Relaxed structures from a DFT study of Ta on W's site at the 1/2⟨111⟩ edge dislocation in W (Im-3m)

They can include metastable forms and reference structures, such as a clean host or a free molecule. Learned potentials proposed many of the starting structures, and made any amorphous part.

The defect in the dipole's cell (TaW608), relaxed in PBEsol with the first 430 atoms held:
609
Lattice="39.8148 0 0 0.4843 31.2347 -2.5757 0 0 7.7272" pbc="T T T"
W 19.298 15.622 -1.289
W 0.711 15.689 -1.291
W 3.355 15.82 -1.294
W 16.659 15.759 -1.286
W 6.01 15.929 -1.294
W 14.012 15.882 -1.284
W 8.679 15.984 -1.291
W 11.351 15.967 -1.287
W 0.592 20.234 -1.29
W 3.272 20.339 -1.292
W 16.762 20.297 -1.286
W 5.967 20.417 -1.292
W 11.377 20.444 -1.288
W 14.076 20.389 -1.286
W 8.672 20.455 -1.29
W 3.152 24.807 -1.289
W 16.925 24.777 -1.291
W 5.909 24.88 -1.291
W 8.663 24.918 -1.29
W 11.415 24.911 -1.289
W 14.168 24.861 -1.289
W 40.011 29.091 -1.287
W 3.028 29.21 -1.289
W 17.08 29.177 -1.29
W 5.849 29.31 -1.29
W 14.257 29.289 -1.29
W 8.653 29.368 -1.291
W 11.45 29.361 -1.29
W 5.374 9.097 -0.057
W 7.901 9.272 -0.063
W 0.574 0.068 -0.001
W 17.627 0.074 -0.002
W 3.426 0.197 -0.001
W 14.772 0.211 -0.003
W 6.273 0.311 -0.003
W 11.928 0.324 0
W 9.102 0.365 -0.002
W 26.237 4.12 -0.001
W 29.012 4.095 0
W 31.789 4.123 0.001
W 23.455 4.192 0
W 34.573 4.195 0
W 20.657 4.295 0.002
W 37.372 4.295 -0.003
W 0.37 4.408 -0.006
W 17.84 4.415 0.005
W 3.21 4.536 -0.01
W 14.991 4.553 0.006
W 6.105 4.687 -0.01
W 12.079 4.715 -0.001
W 9.093 4.819 0
W 23.569 8.638 -0.002
W 26.292 8.576 -0.002
W 29.019 8.553 -0.001
W 31.748 8.574 0.001
W 34.474 8.634 0.002
W 20.855 8.729 0.001
W 37.193 8.722 -0.002
W 18.154 8.838 0.008
W 39.901 8.827 -0.008
W 2.76 8.949 -0.023
W 15.489 8.968 0.026
W 10.375 9.293 0.041
W 29.024 13.022 -0.001
W 31.713 13.048 0.002
W 23.664 13.137 -0.005
W 26.338 13.055 -0.004
W 34.39 13.124 0.003
W 37.052 13.234 0.002
W 21.007 13.252 -0.003
W 18.364 13.384 -0.001
W 39.701 13.363 0
W 2.523 13.502 -0.004
W 15.731 13.528 0.002
W 5.157 13.643 -0.005
W 7.801 13.742 -0.004
W 13.098 13.666 0.002
W 10.452 13.753 0
W 18.472 17.949 0.001
W 39.592 17.923 -0.003
W 2.43 18.047 -0.005
W 5.097 18.148 -0.005
W 15.82 18.071 0.002
W 7.779 18.21 -0.003
W 10.468 18.217 0
W 13.151 18.166 0.002
W 18.644 22.481 -0.005
W 2.308 22.552 -0.002
W 5.031 22.632 -0.004
W 15.933 22.578 -0.001
W 7.758 22.681 -0.003
W 10.486 22.687 -0.001
W 13.212 22.651 0
W 18.875 26.91 -0.005
W 2.158 26.983 0
W 16.072 27.02 -0.002
W 4.952 27.076 -0.002
W 7.733 27.134 -0.003
W 10.508 27.145 -0.002
W 13.285 27.104 -0.001
W 38.972 31.217 -0.001
W 12.895 9.13 0.063
W 7.845 6.914 1.249
W 22.458 2.027 1.288
W 36.509 2.071 1.286
W 19.623 2.152 1.289
W 39.346 2.193 1.285
W 2.385 2.325 1.284
W 16.77 2.29 1.288
W 13.895 2.44 1.286
W 5.261 2.468 1.286
W 8.141 2.579 1.282
W 11.014 2.568 1.288
W 28.098 6.325 1.287
W 30.85 6.332 1.288
W 22.591 6.436 1.289
W 25.346 6.362 1.287
W 33.605 6.383 1.288
W 19.829 6.534 1.292
W 36.365 6.465 1.286
W 17.058 6.646 1.3
W 39.13 6.564 1.281
W 2.091 6.674 1.271
W 4.908 6.789 1.259
W 14.248 6.765 1.31
W 11.331 6.902 1.325
W 25.418 10.831 1.284
W 28.12 10.79 1.286
W 30.826 10.796 1.288
W 33.528 10.847 1.29
W 22.728 10.913 1.284
W 36.219 10.936 1.29
W 20.054 11.022 1.287
W 38.894 11.047 1.287
W 17.401 11.149 1.293
W 1.731 11.175 1.279
W 4.355 11.326 1.27
W 14.775 11.3 1.302
W 6.958 11.479 1.267
W 9.565 11.543 1.288
W 12.173 11.461 1.306
W 22.818 15.442 1.283
W 36.124 15.464 1.291
W 20.178 15.576 1.285
W 38.766 15.598 1.287
W 1.592 15.734 1.284
W 17.539 15.714 1.289
W 14.896 15.844 1.292
W 4.239 15.86 1.281
W 12.24 15.945 1.29
W 6.899 15.955 1.283
W 9.57 15.986 1.287
W 1.483 20.271 1.284
W 17.653 20.261 1.288
W 4.169 20.369 1.283
W 6.868 20.435 1.285
W 12.278 20.431 1.289
W 14.973 20.361 1.29
W 9.574 20.457 1.287
W 1.309 24.746 1.289
W 17.845 24.745 1.283
W 4.072 24.835 1.286
W 15.086 24.836 1.286
W 6.828 24.898 1.285
W 9.58 24.921 1.286
W 12.332 24.899 1.287
W 1.141 29.131 1.288
W 18.025 29.135 1.285
W 3.97 29.246 1.286
W 6.786 29.336 1.285
W 12.383 29.343 1.285
W 15.196 29.255 1.286
W 9.586 29.374 1.285
W 3.644 8.994 2.544
W 6.228 9.16 2.504
W 8.746 9.3 2.54
W 18.579 0.028 2.575
W 1.525 0.112 2.575
W 4.377 0.238 2.574
W 15.724 0.166 2.573
W 7.218 0.338 2.571
W 12.874 0.291 2.574
W 10.042 0.362 2.574
W 27.163 4.106 2.575
W 29.937 4.099 2.576
W 32.716 4.143 2.576
W 24.384 4.164 2.575
W 35.505 4.226 2.575
W 21.591 4.258 2.577
W 38.308 4.331 2.572
W 1.313 4.449 2.568
W 18.781 4.373 2.579
W 15.946 4.505 2.583
W 4.167 4.583 2.566
W 7.089 4.737 2.574
W 13.058 4.661 2.581
W 10.076 4.81 2.566
W 24.476 8.614 2.573
W 27.2 8.563 2.574
W 29.928 8.555 2.576
W 32.656 8.59 2.577
W 21.758 8.696 2.575
W 35.381 8.661 2.577
W 19.052 8.8 2.581
W 38.098 8.755 2.572
W 0.982 8.865 2.564
W 16.375 8.921 2.593
W 13.754 9.07 2.625
W 11.222 9.255 2.642
W 27.232 13.038 2.573
W 29.921 13.024 2.576
W 24.554 13.105 2.571
W 32.607 13.068 2.578
W 21.891 13.211 2.572
W 35.28 13.158 2.579
W 19.244 13.339 2.574
W 37.936 13.276 2.577
W 0.766 13.408 2.574
W 16.608 13.479 2.577
W 3.401 13.55 2.571
W 13.976 13.623 2.578
W 6.037 13.683 2.571
W 11.336 13.732 2.577
W 8.685 13.758 2.573
W 19.353 17.905 2.576
W 0.66 17.966 2.572
W 16.705 18.033 2.577
W 3.317 18.084 2.57
W 14.043 18.138 2.578
W 5.99 18.174 2.571
W 8.675 18.219 2.573
W 11.364 18.205 2.576
W 16.838 22.548 2.574
W 3.215 22.581 2.572
W 14.12 22.63 2.576
W 5.939 22.653 2.572
W 8.667 22.688 2.573
W 11.395 22.68 2.575
W 3.09 27.016 2.574
W 17.005 26.986 2.572
W 5.88 27.1 2.573
W 8.658 27.144 2.573
W 11.433 27.137 2.574
W 14.212 27.08 2.574
W 20.015 31.216 2.575
W 3.022 6.712 3.841
W 5.87 6.835 3.829
W 5.223 11.382 3.842
W 7.826 11.514 3.846
W 20.57 2.109 3.864
W 37.454 2.111 3.861
W 0.48 2.236 3.86
W 17.724 2.243 3.864
W 3.342 2.372 3.86
W 14.856 2.39 3.862
W 6.223 2.512 3.862
W 11.973 2.532 3.86
W 9.099 2.584 3.859
W 26.263 6.345 3.862
W 29.015 6.322 3.863
W 31.768 6.345 3.864
W 23.51 6.408 3.863
W 34.524 6.407 3.863
W 20.75 6.499 3.866
W 37.286 6.497 3.86
W 0.238 6.599 3.854
W 17.984 6.607 3.872
W 15.193 6.724 3.884
W 8.96 6.919 3.85
W 12.319 6.864 3.899
W 26.318 10.813 3.861
W 29.022 10.786 3.862
W 31.728 10.808 3.864
W 23.624 10.882 3.859
W 34.427 10.874 3.866
W 20.943 10.983 3.861
W 37.113 10.971 3.865
W 18.283 11.105 3.866
W 39.78 11.088 3.86
W 2.609 11.222 3.852
W 15.648 11.246 3.874
W 13.041 11.413 3.883
W 10.437 11.53 3.874
W 21.058 15.53 3.86
W 37.005 15.508 3.865
W 39.646 15.643 3.862
W 18.419 15.668 3.863
W 2.473 15.778 3.858
W 15.778 15.802 3.867
W 5.124 15.897 3.857
W 13.127 15.916 3.867
W 7.788 15.974 3.86
W 10.46 15.981 3.864
W 18.542 20.222 3.863
W 2.377 20.306 3.859
W 15.868 20.331 3.865
W 5.068 20.395 3.859
W 7.77 20.447 3.861
W 13.178 20.412 3.865
W 10.476 20.453 3.863
W 2.231 24.778 3.863
W 16.005 24.808 3.861
W 4.99 24.859 3.861
W 7.746 24.911 3.861
W 10.498 24.919 3.862
W 13.25 24.882 3.862
W 18.971 29.092 3.86
W 2.086 29.171 3.863
W 16.137 29.217 3.861
W 4.91 29.28 3.861
W 13.319 29.319 3.861
W 7.72 29.356 3.861
W 10.518 29.371 3.861
W 16.676 0.12 5.149
W 5.325 0.277 5.149
W 13.822 0.253 5.149
W 8.161 0.356 5.148
W 36.438 4.259 5.149
W 39.246 4.369 5.146
W 2.259 4.491 5.142
W 5.133 4.634 5.141
W 11.078 4.768 5.137
W 25.384 8.593 5.149
W 39.001 8.79 5.146
W 1.873 8.905 5.135
W 4.513 9.043 5.108
W 7.064 9.223 5.073
W 28.128 13.027 5.149
W 25.445 13.078 5.147
W 22.777 13.173 5.147
W 20.125 13.295 5.148
W 1.645 13.455 5.149
W 4.278 13.598 5.146
W 6.918 13.717 5.147
W 38.711 17.879 5.149
W 1.544 18.008 5.147
W 4.206 18.118 5.146
W 6.884 18.195 5.147
W 17.742 22.515 5.148
W 4.122 22.608 5.147
W 6.848 22.669 5.148
W 17.939 26.949 5.147
W 6.806 27.119 5.148
W 9.583 27.148 5.149
W 15.141 27.052 5.149
W 39.438 0.025 5.15
W 2.475 0.155 5.151
W 10.984 0.347 5.151
W 25.311 4.14 5.151
W 28.088 4.098 5.151
W 30.863 4.108 5.152
W 22.524 4.224 5.152
W 33.644 4.167 5.151
W 19.72 4.334 5.154
W 16.896 4.459 5.158
W 14.028 4.606 5.156
W 8.095 4.783 5.159
W 28.11 8.556 5.15
W 30.838 8.562 5.152
W 33.565 8.611 5.153
W 22.663 8.666 5.15
W 36.287 8.69 5.151
W 19.952 8.763 5.154
W 17.263 8.878 5.163
W 14.616 9.017 5.187
W 12.057 9.2 5.225
W 9.556 9.3 5.156
W 30.817 13.033 5.152
W 33.499 13.094 5.154
W 36.167 13.195 5.154
W 38.819 13.319 5.152
W 17.486 13.431 5.151
W 14.854 13.577 5.154
W 12.218 13.703 5.154
W 9.568 13.762 5.15
W 20.233 17.86 5.15
W 17.589 17.992 5.153
W 14.932 18.106 5.154
W 9.572 18.221 5.15
W 12.259 18.189 5.153
W 1.403 22.52 5.151
W 15.027 22.606 5.151
W 9.577 22.69 5.15
W 12.304 22.668 5.151
W 1.223 26.947 5.152
W 4.022 27.047 5.15
W 12.358 27.123 5.15
W 20.968 31.17 5.151
W 38.021 31.173 5.15
W 35.567 2.032 6.438
W 21.515 2.067 6.44
W 18.675 2.197 6.44
W 38.399 2.151 6.436
W 1.431 2.28 6.436
W 15.814 2.339 6.439
W 4.301 2.42 6.437
W 12.933 2.49 6.436
W 7.182 2.55 6.436
W 10.057 2.582 6.439
W 27.181 6.332 6.438
W 29.933 6.325 6.439
W 24.428 6.383 6.439
W 32.686 6.362 6.44
W 35.444 6.435 6.438
W 21.671 6.467 6.441
W 38.208 6.53 6.435
W 1.163 6.636 6.426
W 18.907 6.569 6.446
W 3.961 6.749 6.413
W 6.849 6.882 6.393
W 27.219 10.799 6.437
W 29.924 10.788 6.439
W 32.629 10.825 6.441
W 21.835 10.947 6.436
W 24.52 10.855 6.435
W 35.324 10.903 6.442
W 38.005 11.008 6.439
W 0.849 11.131 6.433
W 19.167 11.063 6.44
W 16.523 11.196 6.447
W 3.483 11.273 6.424
W 6.089 11.435 6.417
W 8.694 11.537 6.429
W 21.938 15.485 6.435
W 37.886 15.553 6.44
W 16.128 6.685 6.456
W 13.293 6.811 6.466
W 10.273 6.922 6.451
W 13.906 11.357 6.457
W 11.304 11.501 6.455
W 27.293 19.741 -1.309
W 29.907 19.695 -1.283
W 32.514 19.801 -1.268
W 24.695 19.894 -1.307
W 22.076 20.049 -1.298
W 35.118 19.966 -1.275
W 37.75 20.111 -1.284
W 19.431 20.181 -1.29
W 28.266 24.317 -1.332
W 25.288 24.44 -1.318
W 34.636 24.492 -1.266
W 22.462 24.559 -1.306
W 37.433 24.606 -1.277
W 0.388 24.713 -1.285
W 19.688 24.674 -1.297
W 28.531 28.664 -1.292
W 31.41 28.688 -1.285
W 25.654 28.762 -1.289
W 34.292 28.821 -1.286
W 22.774 28.91 -1.291
W 19.918 29.048 -1.291
W 37.163 28.962 -1.286
W 31.743 24.36 -1.244
W 26.56 22.061 -0.073
W 26.379 17.541 -0.005
W 29.029 17.476 -0.002
W 31.681 17.52 0.002
W 34.321 17.641 0.003
W 23.744 17.67 -0.005
W 21.112 17.814 -0.002
W 36.953 17.786 0.001
W 29.065 21.904 -0.029
W 23.989 22.231 -0.037
W 34.092 22.195 0.041
W 36.727 22.336 0.015
W 21.336 22.366 -0.014
W 39.412 22.452 0.004
W 27.496 26.484 0.004
W 30.496 26.474 -0.018
W 24.553 26.648 -0.011
W 33.461 26.605 0.008
W 21.695 26.787 -0.009
W 36.336 26.75 0.008
W 39.164 26.873 0.003
W 27.609 30.899 -0.002
W 30.434 30.886 0.001
W 24.769 30.996 0.001
W 33.268 30.963 0.001
W 21.917 31.125 0
W 36.119 31.086 -0.001
W 31.547 22.013 0.073
W 26.25 24.393 1.25
W 25.276 1.927 1.288
W 28.078 1.873 1.288
W 30.875 1.887 1.288
W 33.685 1.962 1.288
W 25.469 15.328 1.282
W 28.135 15.261 1.285
W 30.809 15.266 1.289
W 33.474 15.344 1.292
W 28.161 19.706 1.274
W 30.78 19.714 1.301
W 25.561 19.838 1.265
W 33.38 19.856 1.308
W 22.952 20.001 1.274
W 35.992 20.018 1.298
W 20.315 20.139 1.283
W 38.633 20.153 1.29
Ta 29.537 24.294 1.293
W 32.733 24.405 1.323
W 23.397 24.521 1.265
W 35.573 24.53 1.308
W 20.61 24.637 1.277
W 38.358 24.643 1.296
W 26.613 28.72 1.286
W 29.492 28.663 1.289
W 32.372 28.729 1.29
W 23.733 28.86 1.285
W 35.251 28.869 1.29
W 20.868 29.002 1.284
W 38.114 29.006 1.29
W 27.388 22 2.503
W 24.85 22.179 2.527
W 27.261 17.511 2.572
W 29.914 17.479 2.576
W 24.621 17.623 2.57
W 32.564 17.554 2.578
W 35.199 17.689 2.579
W 21.99 17.766 2.573
W 37.832 17.833 2.575
W 29.863 21.904 2.614
W 32.373 22.082 2.642
W 34.956 22.246 2.607
W 22.224 22.324 2.557
W 19.545 22.443 2.569
W 37.617 22.377 2.586
W 0.499 22.487 2.578
W 28.493 26.466 2.594
W 31.495 26.495 2.575
W 25.522 26.593 2.567
W 22.642 26.742 2.565
W 34.428 26.659 2.586
W 37.282 26.793 2.582
W 19.812 26.871 2.57
W 40.102 26.911 2.578
W 28.551 30.883 2.575
W 31.376 30.903 2.578
W 25.718 30.956 2.576
W 34.218 31.003 2.575
W 22.868 31.081 2.576
W 37.07 31.13 2.574
W 26.428 19.786 3.841
W 23.825 19.948 3.848
W 27.245 24.352 3.82
W 24.336 24.482 3.839
W 21.535 24.598 3.849
W 26.211 1.903 3.864
W 29.01 1.87 3.864
W 31.81 1.906 3.864
W 23.398 1.991 3.863
W 34.624 1.995 3.864
W 26.356 15.299 3.858
W 29.026 15.254 3.862
W 31.698 15.286 3.866
W 23.7 15.401 3.857
W 34.359 15.38 3.868
W 29.036 19.693 3.859
W 31.649 19.753 3.883
W 34.247 19.913 3.88
W 21.197 20.095 3.856
W 36.869 20.066 3.871
W 39.519 20.195 3.863
W 30.741 24.319 3.915
W 33.688 24.452 3.892
W 36.506 24.568 3.878
W 18.766 24.709 3.857
W 39.281 24.678 3.869
W 27.574 28.68 3.86
W 30.453 28.666 3.87
W 24.692 28.811 3.862
W 33.331 28.772 3.865
W 36.21 28.917 3.866
W 21.82 28.956 3.86
W 39.063 29.048 3.865
W 28.144 17.488 5.149
W 25.499 17.579 5.146
W 22.867 17.718 5.147
W 28.231 21.949 5.097
W 25.711 22.123 5.088
W 23.11 22.279 5.126
W 20.443 22.405 5.142
W 26.496 26.541 5.147
W 23.596 26.697 5.141
W 20.752 26.829 5.144
W 30.798 17.494 5.152
W 33.443 17.594 5.155
W 36.076 17.738 5.153
W 30.705 21.959 5.213
W 33.229 22.14 5.206
W 35.84 22.292 5.172
W 38.512 22.415 5.158
W 29.493 26.422 5.152
W 32.489 26.553 5.158
W 35.384 26.706 5.16
W 38.224 26.834 5.156
W 26.664 30.926 5.15
W 29.492 30.877 5.152
W 32.322 30.932 5.153
W 23.82 31.036 5.152
W 35.168 31.043 5.151
W 27.145 1.884 6.44
W 29.942 1.875 6.44
W 32.746 1.931 6.44
W 24.337 1.958 6.439
W 27.245 15.276 6.435
W 29.917 15.256 6.44
W 32.587 15.311 6.443
W 24.584 15.363 6.433
W 35.242 15.421 6.443
